Relaxed structures from a DFT study of these cases:
- HfCl4 adsorbed on a full inhibitor layer of bis(dimethylamino)dimethylsilane (bound by SiMe2(NMe2)2 + H* → SiC4H12N* + C2H7N; 3.1 per nm²) on amorphous Ta2O5 with 4.7 OH per nm²
- the reaction O-H* + HfCl4 → O-HfCl3* + HCl at a full inhibitor layer of bis(dimethylamino)dimethylsilane (bound by SiMe2(NMe2)2 + H* → SiC4H12N* + C2H7N; 3.1 per nm²) on amorphous Ta2O5 with 4.7 OH per nm²
- the reaction O-[C4H12NSi]* + HfCl4 → O-HfCl3* + [C4H12NSi]Cl at a full inhibitor layer of bis(dimethylamino)dimethylsilane (bound by SiMe2(NMe2)2 + H* → SiC4H12N* + C2H7N; 3.1 per nm²) on amorphous Ta2O5 with 4.7 OH per nm²
- the reaction O-H* + HfCl4 → O-HfCl3* + HCl at a full inhibitor layer of bis(dimethylamino)dimethylsilane (bound by SiMe2(NMe2)2 + H* → SiC4H12N* + C2H7N; 3.1 per nm²), less one molecule per cell, on amorphous Ta2O5 with 4.7 OH per nm²
- the reaction O-[C4H12NSi]* + HfCl4 → O-HfCl3* + [C4H12NSi]Cl at a full inhibitor layer of bis(dimethylamino)dimethylsilane (bound by SiMe2(NMe2)2 + H* → SiC4H12N* + C2H7N; 3.1 per nm²), less one molecule per cell, on amorphous Ta2O5 with 4.7 OH per nm²

They can include metastable forms and reference structures, such as a clean host or a free molecule. Learned potentials proposed many of the starting structures, and made any amorphous part.

A slab (C16Cl4H56HfN4O66Si4Ta24), relaxed in r2SCAN+rVV10 with the first 49 atoms held:
175
Lattice="11.1278 0 0 -0.443 11.4116 0 0 0 32.5" pbc="T T F"
H 3.724 9.519 6
H 2.882 7.387 6.176
O 2.842 9.295 6.318
O 2.924 6.495 6.567
H 0.595 9.244 6.573
H 1.854 0.684 7.546
O 0.745 9.534 7.479
H 6.773 5.905 7.679
O 9.882 7.999 7.74
O 7.698 6.181 7.752
O 4.599 10.291 7.785
O 2.536 0.328 8.125
O 4.84 5.154 8.054
Ta 2.679 9.712 8.248
Ta 3.183 6.081 8.387
O 7.596 0.341 8.471
O 9.711 10.951 8.577
H 5.228 4.593 8.747
O 1.61 5.16 8.701
O 10.525 2.332 8.774
O 10.202 5.142 8.752
Ta 9.133 6.652 8.841
O 3.209 7.957 8.753
Ta 5.841 0.005 9.033
O 1.934 2.64 8.963
Ta 10.502 9.309 9.037
O 4.866 1.625 9.154
Ta 9.224 1.087 9.33
Ta 0.371 3.85 9.551
O 7.918 2.576 9.663
O 1.227 9.525 9.707
Ta 3.028 1.444 9.814
O 8.508 8.423 9.819
O 3.427 10.754 9.916
O -0.254 7.551 10.129
O 3.652 5.793 10.381
O 8.093 5.995 10.474
O 5.946 4.169 10.618
O 5.814 10.594 10.649
Ta 7.89 4.029 10.814
O 9.86 3.814 10.904
O 9.649 0.663 11.041
O 5.704 8.032 10.97
O 10.435 9.963 11.014
O 1.763 1.004 11.234
O 3.557 2.826 11.165
O 1.224 3.877 11.188
Ta 7.494 7.897 11.373
O 2.809 8.551 11.393
Ta 4.331 4.603 11.544
Ta 0.814 8.475 11.536
Ta 4.378 9.51 11.629
Ta 0.224 0.017 12.218
O 1.332 6.78 12.422
O 7.741 9.394 12.453
O 3.763 11.228 12.511
O -0.051 2.04 12.55
O 8.013 3.555 12.595
Ta 1.931 2.721 12.719
O 1.028 10.019 12.694
O 10.334 8.098 12.79
O 2.921 4.632 12.924
O 5.417 5.42 12.906
O 10.011 5.474 12.914
Ta 10.061 3.632 12.963
O 7.732 6.806 12.98
O 4.739 8.992 13.378
O 1.615 0.876 13.747
O 9.718 11.095 13.694
O 3.482 2.35 13.815
O 0.798 3.941 13.824
Ta 1.763 5.907 13.979
Ta 3.476 0.357 14.093
Ta 9.661 6.984 14.097
Ta 8.194 10.156 14.177
O 6.741 11.305 14.175
Ta 6.537 5.906 14.327
O 9.442 3.19 14.715
O 2.907 7.188 14.654
O 8.615 8.426 14.91
O 0.166 6.518 14.967
H 3.253 3.854 15.132
O 8.389 5.646 15.115
O 5.617 7.221 15.133
O 2.911 10.111 15.087
O 4.922 0.841 15.308
Ta 4.159 8.635 15.306
O 6.312 4.319 15.388
O 2.757 4.598 15.528
H -0.106 9.751 15.491
H 10.755 1.396 15.829
Ta 8.077 3.697 15.902
O 5.489 9.804 16.044
Ta 6.517 0.226 16.055
O 7.481 1.962 16.142
O 8.128 10.768 16.187
H 3.224 4.902 16.326
C -0.327 9.635 16.556
H 10.566 8.586 16.74
C 10.686 1.135 16.886
H 3.736 2.425 16.855
H 0.354 5.298 17.098
O 3.81 8.002 17.113
H 0.605 9.877 17.073
Si 9.522 10.862 17.123
H 0.525 3.56 17.159
H 0.566 1.156 17.309
H 10.094 1.899 17.388
H 3.175 0.888 17.489
O 8.789 4.086 17.576
C 3.527 1.883 17.778
C 0.39 4.445 17.782
O 5.98 0.556 17.894
Cl 6.806 7.05 17.874
H 6.207 3.833 18.035
H 1.695 8.412 18.025
H 2.726 2.405 18.295
H 1.272 4.547 18.412
Cl 3.723 5.035 18.396
H 1.412 6.718 18.386
Si 5.122 1.69 18.73
Si 9.944 4.385 18.743
Hf 4.612 7.208 18.695
H 1.791 10.746 18.715
H 9.44 6.754 18.761
C 1.463 7.714 18.82
H 9.822 8.638 18.828
N 9.192 10.62 18.793
C 6.212 3.182 18.908
H 8.716 1.088 19.055
H 7.235 2.842 19.075
H 0.693 2.33 19.285
H 0.496 7.955 19.264
C 9.196 9.312 19.403
H 7.239 11.102 19.401
C 8.703 0.08 19.474
C 9.461 5.983 19.528
H 8.194 8.866 19.463
Cl 4.754 9.692 19.556
H 5.914 3.803 19.758
C 1.654 10.597 19.786
N 2.524 7.733 19.861
H 0.623 10.267 19.942
N 10.03 3.182 19.967
H 8.462 5.96 19.966
C 0.046 2.316 20.16
H 2.235 0.147 20.277
H 10.872 1.275 20.324
H 10.175 6.271 20.304
N 4.718 1.213 20.38
H 2.878 2.255 20.374
H 9.593 9.36 20.429
H 8.961 0.151 20.539
H 1.997 5.793 20.492
Si 2.867 9.382 20.454
H 6.6 0.394 20.858
C 2.125 6.784 20.931
C 3.736 2.083 21.02
H 0.638 2.634 21.032
H 8.327 3.888 20.987
Cl 5.408 6.716 20.997
C 9.194 3.249 21.151
C 5.841 1.039 21.292
H 4.152 3.068 21.292
H 8.825 2.253 21.424
H 1.172 7.091 21.378
H 6.313 1.997 21.563
H 2.895 6.724 21.694
H 3.373 1.619 21.946
H 9.75 3.643 22.015
H 5.502 0.573 22.225
C 3.115 9.448 22.278
H 3.909 8.771 22.595
H 3.393 10.468 22.552
H 2.195 9.194 22.809

A slab (C12Cl3H44HfN3O66Si3Ta24), relaxed in r2SCAN+rVV10 with the first 49 atoms held:
156
Lattice="11.1278 0 0 -0.443 11.4116 0 0 0 32.5" pbc="T T F"
H 3.724 9.519 6
H 2.882 7.387 6.176
O 2.842 9.295 6.318
O 2.924 6.495 6.567
H 0.595 9.244 6.573
H 1.854 0.684 7.546
O 0.745 9.534 7.479
H 6.773 5.905 7.679
O 9.882 7.999 7.74
O 7.698 6.181 7.752
O 4.599 10.291 7.785
O 2.536 0.328 8.125
O 4.84 5.154 8.054
Ta 2.679 9.712 8.248
Ta 3.183 6.081 8.387
O 7.596 0.341 8.471
O 9.711 10.951 8.577
H 5.228 4.593 8.747
O 1.61 5.16 8.701
O 10.525 2.332 8.774
O 10.202 5.142 8.752
Ta 9.133 6.652 8.841
O 3.209 7.957 8.753
Ta 5.841 0.005 9.033
O 1.934 2.64 8.963
Ta 10.502 9.309 9.037
O 4.866 1.625 9.154
Ta 9.224 1.087 9.33
Ta 0.371 3.85 9.551
O 7.918 2.576 9.663
O 1.227 9.525 9.707
Ta 3.028 1.444 9.814
O 8.508 8.423 9.819
O 3.427 10.754 9.916
O -0.254 7.551 10.129
O 3.652 5.793 10.381
O 8.093 5.995 10.474
O 5.946 4.169 10.618
O 5.814 10.594 10.649
Ta 7.89 4.029 10.814
O 9.86 3.814 10.904
O 9.649 0.663 11.041
O 5.704 8.032 10.97
O 10.435 9.963 11.014
O 1.763 1.004 11.234
O 3.557 2.826 11.165
O 1.224 3.877 11.188
Ta 7.494 7.897 11.373
O 2.809 8.551 11.393
Ta 0.807 8.471 11.538
Ta 4.334 4.611 11.551
Ta 4.376 9.511 11.595
Ta 0.229 0.014 12.221
O 1.316 6.772 12.413
O 7.757 9.385 12.462
O 3.804 11.217 12.499
O -0.053 2.037 12.556
O 8.002 3.523 12.586
Ta 1.929 2.723 12.718
O 1.022 10.008 12.693
O 10.308 8.08 12.782
O 2.912 4.625 12.926
O 9.977 5.447 12.939
O 5.389 5.465 12.911
Ta 10.036 3.607 12.98
O 7.697 6.812 12.998
O 4.761 8.94 13.34
O 1.636 0.879 13.734
O 9.742 11.089 13.706
O 3.496 2.365 13.805
O 0.789 3.932 13.834
Ta 1.743 5.891 13.968
Ta 3.511 0.383 14.07
Ta 9.639 6.979 14.1
Ta 8.218 10.152 14.194
O 6.767 11.293 14.169
Ta 6.506 5.91 14.361
O 2.946 7.13 14.608
O 9.398 3.158 14.727
O 0.156 6.535 14.946
O 8.619 8.421 14.936
O 2.909 10.107 14.986
O 8.346 5.641 15.142
H 3.172 3.834 15.226
Ta 4.146 8.646 15.201
O 4.943 0.814 15.302
O 6.277 4.266 15.327
O 5.577 7.136 15.306
O 2.708 4.602 15.613
H -0.023 9.735 15.733
H 10.791 1.422 15.875
Ta 8.016 3.66 15.904
O 5.523 9.719 15.928
Ta 6.533 0.167 16.064
O 7.409 1.934 16.231
O 8.145 10.785 16.204
H 3.305 4.999 16.267
C -0.352 9.627 16.772
C 10.663 1.188 16.933
H 10.436 8.601 16.915
O 3.48 8.24 17.027
H 4.003 2.473 17.076
H 2.908 1.093 17.199
H 0.091 5.84 17.196
Si 9.502 10.909 17.219
H 0.51 4.14 17.319
H 0.518 1.229 17.412
H 10.052 1.968 17.391
H 0.539 9.774 17.391
O 8.623 4.113 17.596
C 3.501 1.806 17.779
O 5.901 0.243 17.864
C 0.179 5.007 17.896
H 2.816 2.404 18.385
Cl 4.369 5.348 18.359
H 8.742 6.968 18.523
H 0.962 5.255 18.618
Hf 3.97 7.644 18.715
Si 4.781 0.962 18.838
Si 9.69 4.716 18.754
H 8.382 1.09 18.894
N 9.081 10.729 18.865
H 2.02 0.034 19.087
H 6.268 2.893 19.215
H 10.247 9.02 19.246
H 0.638 2.895 19.342
C 8.855 6.257 19.346
Cl 6.023 8.506 19.389
C 8.613 0.228 19.524
H 7.852 6.06 19.728
C 9.564 9.697 19.757
H 7.224 11.147 19.776
N 3.535 11.194 19.846
C 5.699 2.22 19.863
N 9.92 3.612 20.039
C 2.093 11.334 20.04
H 9.43 6.742 20.137
C -0.012 2.812 20.211
Cl 2.16 7.744 20.201
H 8.739 9.101 20.166
H 10.875 1.749 20.34
H 9.054 0.604 20.457
H 5.008 2.83 20.452
H 1.699 10.438 20.526
H 6.405 1.753 20.551
H 10.104 10.143 20.606
H 2.276 0.785 20.676
H 8.12 4.112 21.007
H 5.262 10.775 20.983
H 0.559 3.134 21.095
C 4.186 10.89 21.119
C 9.045 3.567 21.195
H 8.772 2.536 21.444
H 3.8 9.951 21.525
H 4.457 0.264 21.87
H 9.526 4.005 22.081

A slab (C12Cl4H45HfN3O66Si3Ta24), relaxed in r2SCAN+rVV10 with the first 49 atoms held:
158
Lattice="11.1278 0 0 -0.443 11.4116 0 0 0 30" pbc="T T F"
H 3.724 9.519 6
H 2.882 7.387 6.176
O 2.842 9.295 6.318
O 2.924 6.495 6.567
H 0.595 9.244 6.573
H 1.854 0.684 7.546
O 0.745 9.534 7.479
H 6.773 5.905 7.679
O 9.882 7.999 7.74
O 7.698 6.181 7.752
O 4.599 10.291 7.785
O 2.536 0.328 8.125
O 4.84 5.154 8.054
Ta 2.679 9.712 8.248
Ta 3.183 6.081 8.387
O 7.596 0.341 8.471
O 9.711 10.951 8.577
H 5.228 4.593 8.747
O 1.61 5.16 8.701
O 10.525 2.332 8.774
O 10.202 5.142 8.752
Ta 9.133 6.652 8.841
O 3.209 7.957 8.753
Ta 5.841 0.005 9.033
O 1.934 2.64 8.963
Ta 10.502 9.309 9.037
O 4.866 1.625 9.154
Ta 9.224 1.087 9.33
Ta 0.371 3.85 9.551
O 7.918 2.576 9.663
O 1.227 9.525 9.707
Ta 3.028 1.444 9.814
O 8.508 8.423 9.819
O 3.427 10.754 9.916
O -0.254 7.551 10.129
O 3.652 5.793 10.381
O 8.093 5.995 10.474
O 5.946 4.169 10.618
O 5.814 10.594 10.649
Ta 7.89 4.029 10.814
O 9.86 3.814 10.904
O 9.649 0.663 11.041
O 5.704 8.032 10.97
O 10.435 9.963 11.014
O 1.763 1.004 11.234
O 3.557 2.826 11.165
O 1.224 3.877 11.188
Ta 7.494 7.897 11.373
O 2.809 8.551 11.393
Ta 0.804 8.437 11.55
Ta 4.325 4.605 11.553
Ta 4.373 9.506 11.606
Ta 0.235 0 12.208
O 1.285 6.794 12.451
O 7.695 9.402 12.465
O 3.791 11.182 12.531
O -0.05 2.025 12.557
O 7.995 3.513 12.579
Ta 1.936 2.728 12.718
O 10.231 8.072 12.717
O 0.999 9.99 12.717
O 5.385 5.467 12.908
Ta 10.022 3.585 12.987
O 2.912 4.621 12.957
O 9.944 5.425 13.016
O 7.694 6.814 13.006
O 4.784 8.925 13.348
O 3.561 2.297 13.673
O 9.698 11.11 13.67
O 1.628 0.876 13.778
O 0.762 3.914 13.822
Ta 1.773 5.878 14.046
Ta 3.484 0.383 14.086
Ta 9.651 7.017 14.102
O 7.198 0.006 14.177
Ta 8.177 10.2 14.158
Ta 6.536 5.903 14.324
O 3.022 7.105 14.595
O 9.351 3.165 14.747
O 0.155 6.673 14.943
O 8.653 8.493 14.918
O 2.933 10.072 15
O 6.372 4.173 15.211
O 8.337 5.687 15.231
Ta 4.177 8.641 15.216
O 5.656 7.138 15.294
O 4.842 0.843 15.448
O 2.155 4.872 15.786
H -0.106 11.279 15.794
H 1.608 4.087 15.887
H -0.064 9.519 15.899
O 5.534 9.782 15.914
Ta 6.506 0.223 16.042
Ta 8.033 3.718 15.97
O 8.076 10.762 16.173
O 7.461 1.994 16.287
C -0.229 10.432 16.474
H 2.686 5.435 17.037
O 3.607 8.183 17.034
H 7.564 8.28 16.973
H 0.655 7.387 17.14
H 4.678 4.492 17.227
H 0.576 10.503 17.209
H 5.067 6.216 17.282
Si 9.253 10.572 17.338
Cl 10.12 4.365 17.531
H 10.108 1.535 17.678
H 2.971 0.792 17.762
C 4.583 5.404 17.821
O 6.177 0.233 17.943
H 2.955 10.499 17.863
O 7.431 4.236 17.959
N 3.144 5.702 17.99
H 8.575 7.209 17.959
C 7.974 8.148 17.972
C 1.004 7.669 18.137
H 6.519 3.976 18.156
C 9.748 0.73 18.322
Si 2.828 7.495 18.256
H 0.715 8.705 18.313
C 3.35 0.017 18.435
N 8.776 9.277 18.369
H 4.775 2.849 18.624
H 2.622 3.763 18.63
H 8.748 0.987 18.671
H 7.147 7.992 18.676
H 5.043 5.292 18.803
H 0.49 7.058 18.877
C 2.513 4.793 18.972
Si 5.038 0.464 19.091
H 1.456 5.027 19.058
H 10.412 0.683 19.188
H 2.176 11.302 19.239
C 5.018 2.281 19.525
Hf 8.69 4.626 19.596
C 9.326 9.121 19.701
H 6.809 10.226 19.667
H 9.953 8.225 19.773
H 5.985 2.6 19.917
H 2.993 4.9 19.945
C 3.568 7.884 19.901
H 4.578 7.474 19.988
H 3.663 8.967 20.021
H 9.937 9.981 19.98
H 4.262 2.524 20.276
H 8.531 9.015 20.449
N 5 10.912 20.452
Cl 7.011 5.912 20.597
C 6.291 10.288 20.624
Cl 10.527 5.597 20.708
H 2.964 7.491 20.723
Cl 8.533 2.682 20.821
H 6.178 9.27 21.025
H 6.932 10.846 21.325
H 3.727 0.098 21.508
C 4.261 11.055 21.687
H 4.088 10.077 22.155
H 5.236 0.27 22.419

A slab (C12Cl4H45HfN3O66Si3Ta24), relaxed in r2SCAN+rVV10 with the first 49 atoms held:
158
Lattice="11.1278 0 0 -0.443 11.4116 0 0 0 30" pbc="T T F"
H 3.724 9.519 6
H 2.882 7.387 6.176
O 2.842 9.295 6.318
O 2.924 6.495 6.567
H 0.595 9.244 6.573
H 1.854 0.684 7.546
O 0.745 9.534 7.479
H 6.773 5.905 7.679
O 9.882 7.999 7.74
O 7.698 6.181 7.752
O 4.599 10.291 7.785
O 2.536 0.328 8.125
O 4.84 5.154 8.054
Ta 2.679 9.712 8.248
Ta 3.183 6.081 8.387
O 7.596 0.341 8.471
O 9.711 10.951 8.577
H 5.228 4.593 8.747
O 1.61 5.16 8.701
O 10.525 2.332 8.774
O 10.202 5.142 8.752
Ta 9.133 6.652 8.841
O 3.209 7.957 8.753
Ta 5.841 0.005 9.033
O 1.934 2.64 8.963
Ta 10.502 9.309 9.037
O 4.866 1.625 9.154
Ta 9.224 1.087 9.33
Ta 0.371 3.85 9.551
O 7.918 2.576 9.663
O 1.227 9.525 9.707
Ta 3.028 1.444 9.814
O 8.508 8.423 9.819
O 3.427 10.754 9.916
O -0.254 7.551 10.129
O 3.652 5.793 10.381
O 8.093 5.995 10.474
O 5.946 4.169 10.618
O 5.814 10.594 10.649
Ta 7.89 4.029 10.814
O 9.86 3.814 10.904
O 9.649 0.663 11.041
O 5.704 8.032 10.97
O 10.435 9.963 11.014
O 1.763 1.004 11.234
O 3.557 2.826 11.165
O 1.224 3.877 11.188
Ta 7.494 7.897 11.373
O 2.809 8.551 11.393
Ta 4.325 4.605 11.553
Ta 0.804 8.436 11.551
Ta 4.372 9.507 11.603
Ta 0.237 0 12.207
O 1.286 6.794 12.452
O 7.695 9.402 12.465
O 3.792 11.183 12.53
O -0.05 2.026 12.559
O 7.996 3.513 12.58
Ta 1.935 2.731 12.72
O 10.233 8.071 12.718
O 1 9.991 12.716
O 5.387 5.464 12.909
Ta 10.02 3.585 12.989
O 2.912 4.625 12.956
O 9.943 5.424 13.018
O 7.696 6.815 13.008
O 4.783 8.923 13.343
O 3.562 2.3 13.671
O 9.703 11.107 13.671
O 1.629 0.876 13.778
O 0.763 3.915 13.825
Ta 1.775 5.88 14.049
Ta 3.485 0.386 14.084
Ta 9.65 7.019 14.104
O 7.208 0.019 14.168
Ta 8.18 10.202 14.155
Ta 6.536 5.902 14.325
O 3.019 7.112 14.599
O 9.35 3.165 14.75
O 0.154 6.672 14.944
O 8.656 8.496 14.919
O 2.936 10.076 14.999
O 6.375 4.174 15.217
O 8.338 5.689 15.235
Ta 4.181 8.645 15.212
O 5.653 7.135 15.294
O 4.843 0.848 15.447
O 2.17 4.879 15.786
H -0.102 11.289 15.801
H 1.63 4.091 15.899
H -0.057 9.529 15.913
O 5.55 9.784 15.886
Ta 6.511 0.23 16.03
Ta 8.037 3.723 15.977
O 8.082 10.771 16.167
O 7.459 1.998 16.289
C -0.225 10.444 16.485
H 2.73 5.454 17.026
O 3.622 8.205 17.037
H 7.505 8.336 16.976
H 0.668 7.382 17.142
H 4.738 4.546 17.218
H 0.578 10.52 17.222
H 5.117 6.268 17.344
Si 9.252 10.584 17.338
Cl 10.134 4.391 17.522
H 10.115 1.547 17.693
H 2.981 0.806 17.758
C 4.622 5.436 17.841
O 6.189 0.207 17.931
H 8.509 7.229 17.929
H 2.953 10.509 17.866
O 7.451 4.213 17.975
N 3.177 5.721 17.983
C 7.931 8.18 17.964
C 1.019 7.672 18.136
H 6.559 3.902 18.191
C 9.741 0.739 18.327
Si 2.844 7.508 18.255
H 0.725 8.707 18.308
C 3.357 0.031 18.433
N 8.768 9.285 18.36
H 4.845 2.838 18.534
H 2.69 3.771 18.619
H 8.737 1 18.662
H 7.114 8.035 18.682
H 5.057 5.289 18.829
C 2.535 4.8 18.947
H 0.511 7.061 18.882
H 1.468 5.002 18.985
Si 5.052 0.468 19.075
H 10.39 0.683 19.203
H 2.186 11.326 19.242
C 5.065 2.297 19.459
Hf 8.721 4.626 19.601
H 9.912 8.172 19.739
C 9.336 9.103 19.679
H 6.83 10.257 19.692
H 6.039 2.598 19.85
H 2.969 4.931 19.938
C 3.577 7.899 19.904
H 10.004 9.926 19.94
H 4.581 7.478 20.004
H 3.683 8.982 20.018
H 4.311 2.586 20.194
H 8.556 9.045 20.448
N 5.007 10.938 20.452
Cl 7.069 5.945 20.598
C 6.302 10.325 20.644
Cl 10.58 5.564 20.707
H 2.96 7.521 20.722
Cl 8.54 2.69 20.837
H 6.192 9.311 21.053
H 6.931 10.895 21.346
H 3.721 0.128 21.484
C 4.257 11.094 21.679
H 4.086 10.122 22.16
H 5.221 0.323 22.406

A slab (C12Cl4H45HfN3O66Si3Ta24), relaxed in r2SCAN+rVV10 with the first 49 atoms held:
158
Lattice="11.1278 0 0 -0.443 11.4116 0 0 0 30" pbc="T T F"
H 3.724 9.519 6
H 2.882 7.387 6.176
O 2.842 9.295 6.318
O 2.924 6.495 6.567
H 0.595 9.244 6.573
H 1.854 0.684 7.546
O 0.745 9.534 7.479
H 6.773 5.905 7.679
O 9.882 7.999 7.74
O 7.698 6.181 7.752
O 4.599 10.291 7.785
O 2.536 0.328 8.125
O 4.84 5.154 8.054
Ta 2.679 9.712 8.248
Ta 3.183 6.081 8.387
O 7.596 0.341 8.471
O 9.711 10.951 8.577
H 5.228 4.593 8.747
O 1.61 5.16 8.701
O 10.525 2.332 8.774
O 10.202 5.142 8.752
Ta 9.133 6.652 8.841
O 3.209 7.957 8.753
Ta 5.841 0.005 9.033
O 1.934 2.64 8.963
Ta 10.502 9.309 9.037
O 4.866 1.625 9.154
Ta 9.224 1.087 9.33
Ta 0.371 3.85 9.551
O 7.918 2.576 9.663
O 1.227 9.525 9.707
Ta 3.028 1.444 9.814
O 8.508 8.423 9.819
O 3.427 10.754 9.916
O -0.254 7.551 10.129
O 3.652 5.793 10.381
O 8.093 5.995 10.474
O 5.946 4.169 10.618
O 5.814 10.594 10.649
Ta 7.89 4.029 10.814
O 9.86 3.814 10.904
O 9.649 0.663 11.041
O 5.704 8.032 10.97
O 10.435 9.963 11.014
O 1.763 1.004 11.234
O 3.557 2.826 11.165
O 1.224 3.877 11.188
Ta 7.494 7.897 11.373
O 2.809 8.551 11.393
Ta 4.323 4.614 11.551
Ta 0.806 8.425 11.556
Ta 4.377 9.503 11.612
Ta -0.205 11.401 12.214
O 1.271 6.783 12.451
O 7.706 9.402 12.456
O 3.8 11.182 12.537
O -0.033 2.016 12.562
O 8.007 3.513 12.58
Ta 1.958 2.717 12.719
O 10.229 8.085 12.742
O 0.998 9.983 12.723
O 5.361 5.569 12.848
Ta 10.054 3.591 12.962
O 2.92 4.612 12.961
O 9.948 5.429 13.013
O 7.708 6.813 12.989
O 4.801 8.937 13.361
O 3.589 2.298 13.679
O 9.704 11.104 13.68
O 1.658 0.872 13.787
O 0.775 3.909 13.822
Ta 3.519 0.392 14.099
Ta 1.777 5.87 14.064
Ta 9.649 7.012 14.109
Ta 8.183 10.173 14.168
O 6.731 11.338 14.227
Ta 6.518 5.935 14.277
O 3.041 7.116 14.524
O 9.373 3.139 14.726
O 0.152 6.659 14.942
O 8.589 8.454 14.925
O 6.292 4.138 15.025
O 2.937 10.072 15.011
O 8.296 5.661 15.2
Ta 4.151 8.623 15.215
O 5.646 7.131 15.298
H 0.04 9.868 15.446
O 4.876 0.805 15.478
Ta 7.92 3.636 15.791
O 2.179 4.926 15.812
H 1.619 4.152 15.934
O 5.521 9.724 16.003
Ta 6.509 0.143 16.123
H -0.049 1.325 16.094
O 8.167 10.798 16.176
O 7.405 1.966 16.317
C -0.238 9.717 16.492
H 10.676 8.657 16.641
H 4.973 5.752 16.846
O 3.524 8.077 16.985
C 10.686 1.146 17.101
H 0.66 9.949 17.076
Si 9.539 10.836 17.129
H 4.48 4.09 17.216
H 9.933 1.902 17.312
H 2.67 5.433 17.28
H 8.088 5.41 17.424
O 8.073 4.459 17.633
C 4.618 5.089 17.63
H 3.171 1.026 17.696
H 0.382 1.268 17.81
H 7.718 8.878 17.846
Cl 10.921 5.06 17.889
H 2.826 10.699 17.927
O 6.156 0.218 18.005
N 3.309 5.599 18.116
C 3.343 0.247 18.446
Si 3.384 7.425 18.441
H 5.33 5.069 18.454
H 0.937 7.635 18.626
H 9.134 8.166 18.664
C 8.393 8.985 18.7
N 9.022 10.298 18.689
H 5.785 7.406 18.92
H 2.729 3.754 18.956
H 5.397 2.955 19.062
H 2.536 0.314 19.18
Si 5.04 0.487 19.178
C 2.837 4.794 19.267
C 1.792 7.897 19.252
H 1.788 8.983 19.377
Hf 9.332 4.352 19.499
C 4.883 7.667 19.475
H 1.878 5.161 19.616
H 7.809 8.849 19.614
Cl 8.705 2.137 19.715
H 4.95 8.733 19.725
H 10.825 0.045 19.795
C 5.229 2.217 19.845
C 9.888 10.485 19.839
H 10.66 9.703 19.916
H 3.576 4.849 20.067
H 1.656 7.449 20.238
H 6.952 10.91 20.221
H 4.331 2.498 20.401
Cl 7.782 5.858 20.378
H 4.869 7.089 20.402
H 6.073 2.272 20.534
N 4.872 10.765 20.451
H 9.302 10.456 20.766
H 2.86 10.548 21.015
C 6.216 10.706 21.002
Cl 10.872 4.437 21.273
H 6.416 9.705 21.407
C 3.859 10.488 21.448
H 6.809 0.016 21.821
H 3.986 9.473 21.849
H 3.903 11.182 22.301
